Relaxed point defects in Hf4N5 (I4/m)

Each is one defect in a periodic cell, named by the atoms that it adds and removes. Nearby atoms may have rearranged, and its site needn't be the most stable one. Unless it was free, the lattice is the bulk crystal's, which may come from another functional.

As in place of one N atom (AsHf32N39), relaxed in r2SCAN:
72
Lattice="-7.1528 7.1528 0 7.1528 0 8.8281 14.3056 14.3056 17.6562" pbc="T T T"
As 0 0 0
N 0.802 2.304 2.221
Hf -2.817 5.627 2.246
N 2.791 1.311 4.407
N 1.311 4.362 4.421
Hf -0.73 5.083 4.433
N 0 7.153 4.443
Hf -2.07 7.883 4.433
N 4.849 0.802 6.607
N 3.576 3.576 6.606
Hf 1.488 4.309 6.632
Hf 4.336 5.627 6.582
N 2.304 6.351 6.607
N 0.802 9.457 6.607
Hf -1.488 9.996 6.632
N 5.84 2.865 8.828
Hf 6.427 5.095 8.828
N 4.404 5.816 8.828
Hf 2.302 6.301 8.828
N 7.153 7.153 8.828
Hf 5.095 7.878 8.828
N 2.865 8.466 8.828
Hf 0.852 9.455 8.828
N 1.337 11.557 8.828
N 6.388 4.886 11.049
N 4.886 7.918 11.049
Hf 2.844 8.641 11.024
N 7.918 9.419 11.049
Hf 4.309 12.818 11.024
N 2.266 13.541 11.049
Hf 8.679 4.336 11.074
Hf 5.627 9.97 11.074
N 3.576 10.729 11.05
N 9.944 8.464 13.25
N 5.842 9.944 13.25
N 8.464 11.515 13.235
Hf 6.423 12.236 13.223
N 4.362 12.995 13.235
Hf 5.083 15.036 13.223
Hf 9.222 6.423 13.262
Hf 7.883 9.222 13.262
N 12.039 7.918 15.435
N 10.729 10.729 15.434
Hf 8.679 11.488 15.41
N 6.388 12.039 15.435
N 9.419 13.541 15.435
N 7.918 16.572 15.435
Hf 5.627 17.123 15.41
Hf 9.996 8.641 15.46
Hf 11.462 12.818 15.46
N 12.969 9.902 17.656
Hf 13.454 12.003 17.656
N 11.441 12.993 17.656
Hf 9.21 13.58 17.656
Hf 12.003 15.158 17.656
N 9.902 15.643 17.656
Hf 7.878 16.363 17.656
N 8.466 18.594 17.656
Hf 15.794 11.462 19.852
N 13.504 12.001 19.877
N 12.001 15.107 19.877
Hf 9.97 15.831 19.902
Hf 12.818 17.149 19.852
N 10.729 17.882 19.878
N 9.457 20.657 19.877
N 14.306 14.306 22.042
Hf 16.375 13.576 22.051
Hf 15.036 16.375 22.051
N 12.995 17.096 22.063
N 11.515 20.147 22.078
Hf 17.123 15.831 24.238
N 13.504 19.154 24.263
